Relaxed structures from a DFT study of self-trapped holes (a peroxide at charge +2) in amorphous In-Ga-Zn oxide (In:Ga:Zn = 2:3:1)

They can include metastable forms and reference structures, such as a clean host or a free molecule. Learned potentials proposed many of the starting structures, and made any amorphous part.

A periodic cell (Ga36In24O102Zn12, charge +2), relaxed in r2SCAN:
174
Lattice="13.0351 0 0 0 13.0351 0 0 0 13.0351" pbc="T T T"
Ga 1.673 1.073 0.045
O 0.724 7.952 0.064
Ga 5.535 3.221 0.212
O 6.893 4.447 0.31
O 11.322 6.893 0.276
O 3.509 0.858 0.375
Ga 3.626 5.607 0.497
Ga 0.127 6.189 0.608
Ga 3.773 8.807 0.928
O 8.423 0.069 0.984
O 8.492 10.26 1.012
O 12.506 4.358 1.058
In 6.824 11.566 1.134
O 5.397 9.776 1.168
In 0.252 11.143 1.249
Zn 9.684 6.68 1.308
O 11.694 9.715 1.297
O 1.999 5.584 1.406
O 7.811 7.593 1.435
Ga 12.02 1.274 1.506
O 0.779 1.698 1.547
O 9.476 4.777 1.591
In 9.983 11.605 1.842
O 11.803 12.528 1.829
In 6.764 5.824 1.878
Ga 4.299 1.123 2.046
O 5.456 2.606 1.954
O 4.706 5.546 2.008
Zn 7.258 1.339 2.139
In 1.209 3.663 2.12
O 5.811 13.009 2.154
O 2.887 8.646 2.461
O 12.927 6.851 2.553
O 10.957 2.214 2.667
In 11.142 4.299 2.816
O 2.927 2.803 2.926
In 11.636 8.449 2.938
In 8.33 9.11 2.989
In 1.877 6.99 3.125
O 1.228 11.341 3.058
Zn 4.44 4.032 3.171
O 9.818 7.417 3.199
O 7.259 10.908 3.271
O 8.11 2.394 3.431
O 10.15 10.145 3.457
O 3.721 0.319 3.605
O 9.427 12.853 3.573
O 0.006 4.084 3.768
O 7.223 5.465 3.801
Ga 9.703 1.594 3.875
In 2.614 10.098 4.029
Zn 5.315 12.236 4.063
Ga 2.629 1.567 4.325
O 12.518 9.506 4.439
O 4.564 10.486 4.395
Ga 8.178 11.947 4.522
O 0.9 1.001 4.563
Zn 7.117 3.601 4.552
O 2.377 5.598 4.6
Ga 0.556 12.235 4.603
O 10.216 4.808 4.692
In 8.789 6.357 4.727
O 5.206 3.667 4.846
O 7.682 8.601 4.974
Ga 0.662 5.074 5.126
O 2.115 8.266 5.051
Zn 5.695 9.194 5.116
Ga 11.03 10.569 5.145
O 11.859 12.211 5.196
O 6.769 12.842 5.242
O 10.298 1.967 5.583
O 1.818 11.257 5.676
O 5.276 7.421 5.793
O 9.193 11.004 5.812
O 12.831 6.523 5.914
O 2.748 2.317 6.001
Zn 0.614 2.128 6.146
In 0.249 8.622 6.098
Ga 9.849 3.665 6.152
In 3.307 6.874 6.163
Ga 4.164 3.49 6.283
O 8.014 3.79 6.28
Zn 11.114 0.44 6.546
Ga 8.072 9.683 6.474
O 0.391 4.038 6.625
O 8.305 6.703 6.739
O 6.414 10.503 6.749
O 11.592 9.855 6.889
O 4.454 12.793 6.859
Ga 3.082 11.545 6.983
Ga 6.259 12.479 7.02
O 3.368 4.947 7.146
Ga 6.438 6.903 7.134
O 12.629 1.187 7.419
Ga 12.159 5.746 7.479
O 10.733 4.544 7.564
O 4.978 2.716 7.73
O 3.643 9.962 7.807
O 7.069 0.833 7.929
In 6.992 3.228 7.99
O 11.263 7.304 8.037
Ga 9.475 7.369 7.971
O 0.976 8.551 8.004
O 9.012 9.239 8.022
Zn 10.355 10.88 8.021
O 10.022 12.726 8.006
O 5.994 5.409 8.072
In 1.705 4.201 8.258
O 3.525 7.255 8.25
O 2.384 12.587 8.332
In 3.696 1.224 8.363
O 6.404 8.335 8.351
Ga 5.397 9.893 8.423
O 9.064 2.476 8.642
Ga 8.71 0.687 8.699
O 1.875 2.247 8.823
O 0.289 5.568 8.938
Ga 4.294 5.651 8.934
Ga 2.588 8.725 8.985
In 12.278 8.976 9.016
Ga 0.275 1.36 9.073
O 6.036 11.526 9.09
In 10.614 3.509 9.4
O 8.877 6.882 9.635
Zn 7.769 8.733 9.674
O 11.318 10.637 9.783
O 2.984 4.608 9.87
O 7.016 3.761 10.013
Ga 2.069 11.901 9.976
O 12.239 2.464 10.071
O 1.73 10.119 10.084
O 0.536 12.921 10.134
O 4.575 9.301 10.331
O 4.02 1.741 10.482
In 7.214 5.732 10.547
Ga 0.679 6.46 10.531
O 8.175 0.33 10.55
O 5.107 6.083 10.559
O 2.074 7.682 10.582
Ga 7.036 11.859 10.581
O 12.246 7.686 10.711
O 8.006 10.308 10.87
Zn 7.31 2.2 11.009
Ga 3.049 3.226 11.081
O 10.944 4.634 11.061
Zn 9.913 10.462 11.11
O 3.525 12.166 11.07
In 10.42 6.638 11.209
Ga 5.013 7.745 11.279
O 6.895 7.774 11.254
In 12.341 11.997 11.405
Ga 4.417 10.643 11.647
Ga 4.576 0.565 11.836
Ga 1.538 9.089 11.765
O 0.601 5.336 11.949
O 1.539 2.549 11.964
In 12.535 3.463 11.988
O 10.047 8.707 11.975
O 8.868 2.688 12.107
O 8.684 5.875 12.145
O 12.993 10.142 12.147
O 5.837 12.015 12.068
O 10.463 11.974 12.225
O 6.004 1.704 12.346
In 9.597 0.814 12.431
O 3.969 4.025 12.611
In 7.992 8.765 12.675
O 3.003 9.891 12.696
O 11.526 1.674 12.798
Ga 11.927 8.656 12.758
O 5.781 9.52 12.776
O 0.872 12.503 12.828
O 4.145 7.298 12.927
Ga 8.78 4.243 13.008

A periodic cell (Ga36In24O102Zn12, charge +2), relaxed in HSE06:
174
Lattice="13.0351 0 0 0 13.0351 0 0 0 13.0351" pbc="T T T"
Ga 1.655 1.074 0.043
Ga 8.761 4.232 0.009
O 0.72 7.933 0.024
Ga 5.531 3.23 0.218
O 11.319 6.893 0.269
O 3.492 0.847 0.366
O 6.89 4.447 0.368
Ga 3.628 5.617 0.505
Ga 0.125 6.189 0.602
Ga 3.774 8.808 0.932
O 8.44 0.066 0.993
O 8.5 10.278 1.007
O 12.509 4.367 1.062
In 6.832 11.564 1.133
O 5.402 9.769 1.155
Zn 9.69 6.679 1.319
O 11.741 9.701 1.29
In 0.215 11.175 1.266
O 2.002 5.587 1.405
O 7.821 7.602 1.439
Ga 12.004 1.296 1.508
O 0.763 1.71 1.541
O 9.503 4.78 1.595
O 11.75 12.547 1.792
O 5.43 2.587 1.945
In 6.747 5.858 1.891
In 9.932 11.653 1.908
Ga 4.307 1.092 2.017
O 4.709 5.548 2.01
In 1.194 3.674 2.117
O 5.819 12.996 2.148
Zn 7.255 1.338 2.153
O 12.941 6.877 2.534
O 2.886 8.637 2.461
O 10.957 2.219 2.696
In 11.142 4.294 2.823
O 2.894 2.832 2.933
In 11.65 8.457 2.925
In 8.35 9.12 2.989
In 1.873 6.991 3.119
O 1.204 11.325 3.069
Zn 4.432 4.017 3.165
O 9.833 7.44 3.202
O 7.295 10.915 3.257
O 8.099 2.398 3.444
O 10.163 10.16 3.444
O 3.719 0.337 3.582
O 9.406 12.874 3.618
O 0.001 4.124 3.755
O 7.248 5.486 3.791
Ga 9.691 1.613 3.895
In 2.606 10.09 4.028
Zn 5.291 12.24 4.076
Ga 2.625 1.579 4.305
O 12.501 9.479 4.449
O 4.556 10.475 4.356
Ga 8.165 11.941 4.546
O 0.915 0.993 4.583
Zn 7.121 3.629 4.568
O 2.367 5.625 4.599
Ga 0.568 12.233 4.622
O 10.202 4.818 4.69
In 8.799 6.379 4.716
O 5.208 3.7 4.845
O 7.687 8.605 4.955
Ga 0.671 5.068 5.134
O 2.109 8.272 5.058
Zn 5.691 9.204 5.119
Ga 11.035 10.56 5.148
O 11.871 12.195 5.207
O 6.749 12.814 5.259
O 10.293 1.98 5.594
O 1.846 11.264 5.67
O 5.267 7.431 5.798
O 9.189 10.98 5.804
O 12.839 6.511 5.926
O 2.776 2.312 5.981
Ga 9.848 3.677 6.15
In 0.24 8.599 6.093
Zn 0.668 2.107 6.195
In 3.31 6.873 6.152
Ga 4.175 3.495 6.282
O 8.018 3.775 6.306
Zn 11.121 0.446 6.547
Ga 8.069 9.667 6.471
O 0.418 4.033 6.626
O 8.297 6.71 6.721
O 6.412 10.483 6.745
O 11.575 9.829 6.878
O 4.458 12.785 6.881
Ga 3.085 11.545 6.995
Ga 6.258 12.467 7.046
O 3.365 4.948 7.133
Ga 6.431 6.903 7.131
O 12.636 1.172 7.434
Ga 12.163 5.732 7.482
O 10.755 4.515 7.562
O 4.988 2.703 7.716
O 3.643 9.965 7.822
O 7.084 0.83 7.923
In 6.993 3.211 8.001
O 11.24 7.279 8.016
Ga 9.455 7.357 7.972
O 0.946 8.585 8
O 9.002 9.22 8.015
Zn 10.358 10.877 8.011
O 10.006 12.719 7.99
O 5.975 5.41 8.053
O 3.496 7.251 8.235
In 1.72 4.219 8.26
O 2.396 12.597 8.335
In 3.69 1.239 8.353
O 6.401 8.327 8.355
Ga 5.395 9.883 8.433
Ga 8.714 0.682 8.709
O 9.061 2.469 8.702
O 1.867 2.254 8.77
O 0.299 5.571 8.932
Ga 4.298 5.668 8.931
Ga 2.559 8.721 8.967
In 12.233 8.933 8.994
Ga 0.286 1.355 9.083
O 6.064 11.514 9.074
In 10.64 3.491 9.389
O 8.872 6.869 9.637
Zn 7.765 8.72 9.683
O 11.317 10.6 9.761
O 3.009 4.595 9.86
O 7.009 3.768 10.008
Ga 2.097 11.903 9.972
O 12.248 2.454 10.079
O 1.779 10.126 10.089
O 0.564 12.919 10.142
O 4.622 9.308 10.348
O 8.164 0.325 10.547
O 3.989 1.735 10.473
In 7.221 5.727 10.548
O 5.128 6.109 10.542
Ga 0.654 6.462 10.536
O 2.043 7.686 10.56
Ga 7.039 11.853 10.581
O 12.211 7.662 10.69
O 8.008 10.303 10.868
Zn 7.318 2.204 11.01
O 10.957 4.63 11.031
Ga 3.055 3.233 11.092
Zn 9.917 10.46 11.11
O 3.541 12.162 11.076
In 10.408 6.618 11.224
Ga 5.045 7.754 11.294
O 6.921 7.762 11.286
In 12.364 11.954 11.365
Ga 4.426 10.641 11.654
Ga 4.567 0.57 11.828
Ga 1.546 9.09 11.753
O 0.589 5.33 11.944
O 1.54 2.552 11.965
In 12.53 3.471 11.986
O 10.045 8.702 11.982
O 8.682 5.831 12.134
O 12.995 10.124 12.119
O 5.845 12.016 12.067
O 10.484 12.022 12.125
O 8.83 2.667 12.169
O 5.975 1.726 12.325
In 9.613 0.817 12.437
O 3.976 4.043 12.61
Ga 11.936 8.648 12.749
In 8.004 8.782 12.682
O 3.014 9.879 12.691
O 11.497 1.734 12.823
O 5.79 9.532 12.796
O 0.837 12.508 12.841
O 4.156 7.302 12.931

A periodic cell (Ga36In24O102Zn12, charge +1, net moment 1 μB), relaxed in r2SCAN:
174
Lattice="13.0351 0 0 0 13.0351 0 0 0 13.0351" pbc="T T T"
Ga 1.685 1.076 0.02
O 0.709 7.914 0.042
Ga 8.649 4.279 0.095
Ga 5.531 3.285 0.267
O 11.318 6.882 0.258
O 5.624 9.861 0.284
O 3.512 0.88 0.373
O 6.802 4.598 0.437
Ga 3.585 5.611 0.46
Ga 0.119 6.168 0.595
O 8.42 0.057 0.949
O 12.514 4.342 1.043
Ga 4.235 8.795 1.045
O 8.558 10.28 0.981
In 6.819 11.529 1.044
In 0.285 11.124 1.219
Zn 9.697 6.664 1.323
O 11.72 9.699 1.273
O 1.955 5.578 1.353
O 7.907 7.613 1.388
Ga 12.024 1.27 1.472
O 0.777 1.705 1.513
O 9.533 4.775 1.608
In 10.005 11.625 1.797
O 11.832 12.522 1.797
Ga 4.306 1.087 2.038
O 5.457 2.57 1.973
O 4.54 5.47 2.042
In 6.494 6.136 1.955
Zn 7.258 1.3 2.116
In 1.217 3.657 2.116
O 5.807 12.96 2.11
O 2.991 8.663 2.409
O 5.547 8.152 2.491
O 12.966 6.857 2.556
O 10.982 2.189 2.668
In 11.16 4.275 2.81
O 2.909 2.755 2.93
In 11.674 8.449 2.923
In 8.394 9.112 2.947
In 1.947 7.01 3.049
O 1.23 11.325 3.05
Zn 4.428 3.96 3.19
O 9.857 7.421 3.213
O 7.246 10.873 3.208
O 8.117 2.379 3.392
O 10.179 10.162 3.42
O 9.429 12.844 3.535
O 3.726 0.272 3.592
O 7.228 5.491 3.735
O 0.013 4.081 3.764
Ga 9.703 1.582 3.854
In 2.646 10.101 3.998
Zn 5.327 12.16 4.012
Ga 2.638 1.518 4.327
O 12.515 9.52 4.439
O 4.596 10.425 4.407
Zn 7.134 3.634 4.471
Zn 5.685 8.867 4.494
Ga 8.17 11.926 4.457
O 0.906 0.972 4.568
O 2.366 5.621 4.562
Ga 0.553 12.206 4.601
O 10.229 4.805 4.678
In 8.788 6.343 4.704
O 5.23 3.651 4.853
O 7.668 8.589 4.909
O 2.113 8.281 5.018
Ga 0.658 5.107 5.105
Ga 11.013 10.561 5.133
O 6.774 12.868 5.145
O 11.855 12.199 5.193
O 10.298 1.957 5.564
O 5.259 7.372 5.699
O 1.832 11.245 5.675
O 9.165 10.977 5.753
O 12.839 6.551 5.923
O 2.762 2.303 5.985
Zn 0.621 2.133 6.131
Ga 9.857 3.659 6.129
In 3.295 6.884 6.132
In 0.276 8.656 6.092
O 8.023 3.814 6.223
Ga 4.165 3.49 6.274
Ga 7.98 9.694 6.412
Zn 11.118 0.432 6.538
O 0.405 4.042 6.593
O 8.287 6.728 6.716
O 6.455 10.636 6.814
O 4.447 12.819 6.799
O 11.574 9.847 6.884
Ga 6.268 12.545 6.927
Ga 3.101 11.542 6.98
O 3.344 4.947 7.114
Ga 6.41 6.943 7.077
O 12.638 1.179 7.407
O 10.755 4.545 7.528
Ga 12.15 5.78 7.477
O 4.976 2.741 7.738
O 3.648 9.969 7.829
O 7.075 0.878 7.859
In 6.998 3.275 7.939
O 5.97 5.417 7.972
Ga 9.43 7.415 7.965
O 0.974 8.589 8.015
O 8.95 9.264 7.974
Zn 10.296 10.858 7.998
O 9.995 12.714 7.972
O 11.219 7.305 8.062
In 1.693 4.196 8.245
O 3.505 7.256 8.224
In 3.719 1.218 8.35
O 6.354 8.367 8.319
Ga 5.423 9.987 8.368
O 2.464 12.554 8.386
O 9.09 2.494 8.569
Ga 8.703 0.713 8.656
O 1.881 2.233 8.786
O 0.305 5.598 8.915
Ga 4.293 5.637 8.867
Ga 2.595 8.735 8.998
In 12.257 8.977 9.008
Ga 0.299 1.324 9.064
O 5.944 11.61 9.131
In 10.65 3.498 9.348
O 8.824 6.947 9.643
Zn 7.69 8.748 9.68
O 3.004 4.589 9.837
O 11.296 10.639 9.765
O 7.062 3.799 9.964
Ga 2.141 11.873 10.037
O 12.245 2.426 10.056
O 1.783 10.094 10.142
O 0.57 12.876 10.106
O 4.611 9.352 10.447
O 8.177 0.385 10.511
O 4.019 1.715 10.466
O 5.13 6.09 10.473
Ga 0.687 6.475 10.528
Ga 7.024 11.906 10.547
In 7.22 5.758 10.575
O 2.125 7.655 10.604
O 12.246 7.689 10.703
O 7.981 10.334 10.857
Zn 7.29 2.257 11.01
O 10.991 4.654 10.974
Ga 3.065 3.216 11.061
Zn 9.898 10.475 11.105
In 10.409 6.632 11.205
Ga 4.947 7.72 11.229
O 3.519 12.136 11.217
O 6.832 7.82 11.329
In 12.357 11.967 11.378
Ga 4.599 0.577 11.842
Ga 4.454 10.629 11.844
O 1.542 2.54 11.924
O 0.604 5.323 11.921
O 10.045 8.71 11.95
Ga 1.64 9.061 11.851
In 12.532 3.465 11.964
O 5.895 12.102 12.04
O 8.684 5.837 12.126
O 8.77 2.721 12.221
O 0.004 10.133 12.151
O 10.468 12.007 12.183
O 5.98 1.792 12.344
In 9.576 0.848 12.406
O 3.96 4.032 12.588
Ga 11.946 8.644 12.726
In 7.984 8.817 12.668
O 11.5 1.702 12.78
O 3.065 9.781 12.848
O 0.867 12.516 12.81
O 4.285 7.252 12.943

A periodic cell (Ga36In24O102Zn12, charge +1, net moment 1 μB), relaxed in HSE06:
174
Lattice="13.0351 0 0 0 13.0351 0 0 0 13.0351" pbc="T T T"
Ga 1.676 1.074 0.023
Ga 8.656 4.27 0.097
O 11.309 6.878 0.247
Ga 5.532 3.295 0.264
O 3.505 0.87 0.365
O 5.536 9.912 0.356
O 6.817 4.591 0.455
Ga 3.593 5.623 0.472
Ga 0.115 6.165 0.585
O 8.437 0.047 0.951
O 12.513 4.349 1.043
Ga 4.155 8.813 1.047
O 8.555 10.289 0.97
In 6.807 11.512 1.05
In 0.253 11.146 1.233
O 11.762 9.679 1.272
O 1.962 5.582 1.355
Zn 9.717 6.654 1.351
O 7.936 7.619 1.4
Ga 12.013 1.281 1.468
O 0.764 1.717 1.506
O 9.551 4.766 1.602
In 9.951 11.662 1.849
O 11.778 12.531 1.751
Ga 4.33 1.063 2.009
O 5.441 2.562 1.957
O 4.576 5.474 2.029
In 6.528 6.128 1.952
Zn 7.272 1.292 2.127
In 1.2 3.67 2.11
O 5.828 12.954 2.115
O 2.93 8.67 2.41
O 12.968 6.874 2.529
O 5.526 8.115 2.49
O 10.983 2.185 2.69
In 11.156 4.261 2.814
O 2.879 2.801 2.934
In 11.688 8.453 2.916
In 1.926 7.013 3.047
In 8.42 9.113 2.952
O 1.203 11.321 3.06
Zn 4.426 3.956 3.176
O 9.878 7.436 3.232
O 7.277 10.863 3.197
O 8.112 2.38 3.406
O 10.192 10.175 3.404
O 3.724 0.304 3.565
O 9.402 12.858 3.567
O 0.005 4.12 3.747
O 7.26 5.503 3.729
Ga 9.696 1.592 3.873
In 2.622 10.091 3.999
Zn 5.294 12.18 4.036
Ga 2.632 1.543 4.298
O 12.505 9.494 4.445
O 4.574 10.429 4.359
Zn 7.14 3.651 4.491
Zn 5.687 8.901 4.531
Ga 8.151 11.915 4.474
O 0.92 0.973 4.583
O 2.353 5.651 4.563
Ga 0.566 12.214 4.616
O 10.212 4.804 4.675
In 8.799 6.357 4.704
O 5.232 3.688 4.846
O 7.672 8.595 4.899
O 2.106 8.287 5.038
Ga 0.664 5.096 5.112
Ga 11.021 10.555 5.129
O 11.867 12.187 5.199
O 6.756 12.84 5.165
O 10.293 1.962 5.575
O 5.253 7.392 5.717
O 9.165 10.959 5.74
O 1.855 11.261 5.669
O 12.836 6.531 5.931
O 2.793 2.301 5.963
Ga 9.856 3.663 6.128
In 3.299 6.884 6.125
In 0.257 8.624 6.086
Zn 0.677 2.111 6.18
Ga 4.179 3.497 6.27
O 8.027 3.798 6.253
Ga 7.985 9.686 6.412
Zn 11.127 0.435 6.542
O 0.436 4.033 6.593
O 8.278 6.739 6.705
O 6.449 10.612 6.802
O 4.455 12.809 6.824
O 11.557 9.82 6.865
Ga 3.102 11.545 6.992
Ga 6.27 12.528 6.957
O 3.349 4.95 7.103
Ga 6.402 6.947 7.086
O 12.652 1.158 7.421
O 10.778 4.509 7.527
Ga 12.15 5.763 7.48
O 4.99 2.728 7.719
O 3.648 9.976 7.847
O 7.092 0.873 7.856
In 7.001 3.258 7.955
O 5.957 5.425 7.973
O 11.196 7.28 8.039
Ga 9.409 7.411 7.969
O 0.944 8.608 8.004
O 8.943 9.254 7.971
Zn 10.307 10.854 7.984
O 9.983 12.707 7.958
In 1.714 4.214 8.243
O 3.481 7.256 8.211
In 3.718 1.233 8.341
O 6.351 8.365 8.336
Ga 5.424 9.982 8.37
O 2.475 12.568 8.389
O 9.087 2.483 8.631
Ga 8.707 0.703 8.668
O 1.879 2.242 8.735
O 0.311 5.59 8.908
Ga 4.298 5.662 8.875
Ga 2.562 8.729 8.977
In 12.222 8.937 8.988
Ga 0.316 1.321 9.072
O 5.992 11.596 9.109
In 10.674 3.475 9.341
O 8.818 6.945 9.648
Zn 7.682 8.743 9.7
O 11.307 10.608 9.736
O 3.031 4.578 9.828
O 7.054 3.807 9.963
Ga 2.164 11.874 10.031
O 12.262 2.422 10.059
O 1.809 10.101 10.132
O 0.597 12.88 10.12
O 8.169 0.374 10.511
O 3.998 1.712 10.457
O 5.152 6.132 10.468
Ga 0.666 6.469 10.529
O 4.656 9.37 10.491
In 7.223 5.758 10.572
O 2.087 7.661 10.573
Ga 7.027 11.893 10.558
O 12.216 7.656 10.67
O 7.992 10.328 10.864
Zn 7.302 2.258 11.008
O 10.991 4.636 10.958
Ga 3.077 3.223 11.073
Zn 9.909 10.485 11.084
In 10.411 6.605 11.212
O 3.526 12.138 11.223
Ga 4.983 7.742 11.264
In 12.381 11.939 11.35
O 6.861 7.82 11.382
Ga 4.597 0.581 11.832
Ga 1.623 9.061 11.822
O 1.551 2.54 11.927
O 0.59 5.311 11.914
O 10.072 8.713 11.937
Ga 4.438 10.634 11.876
In 12.532 3.463 11.961
O 5.901 12.103 12.041
O 8.686 5.809 12.107
O 13.028 10.121 12.126
O 10.488 12.052 12.083
O 5.956 1.812 12.321
O 8.75 2.696 12.257
In 9.587 0.845 12.407
O 3.97 4.053 12.585
Ga 11.95 8.637 12.721
In 8.064 8.796 12.675
O 11.477 1.746 12.798
O 3.02 9.783 12.833
O 0.839 12.52 12.827
O 4.258 7.272 12.946
O 0.692 7.89 13.023
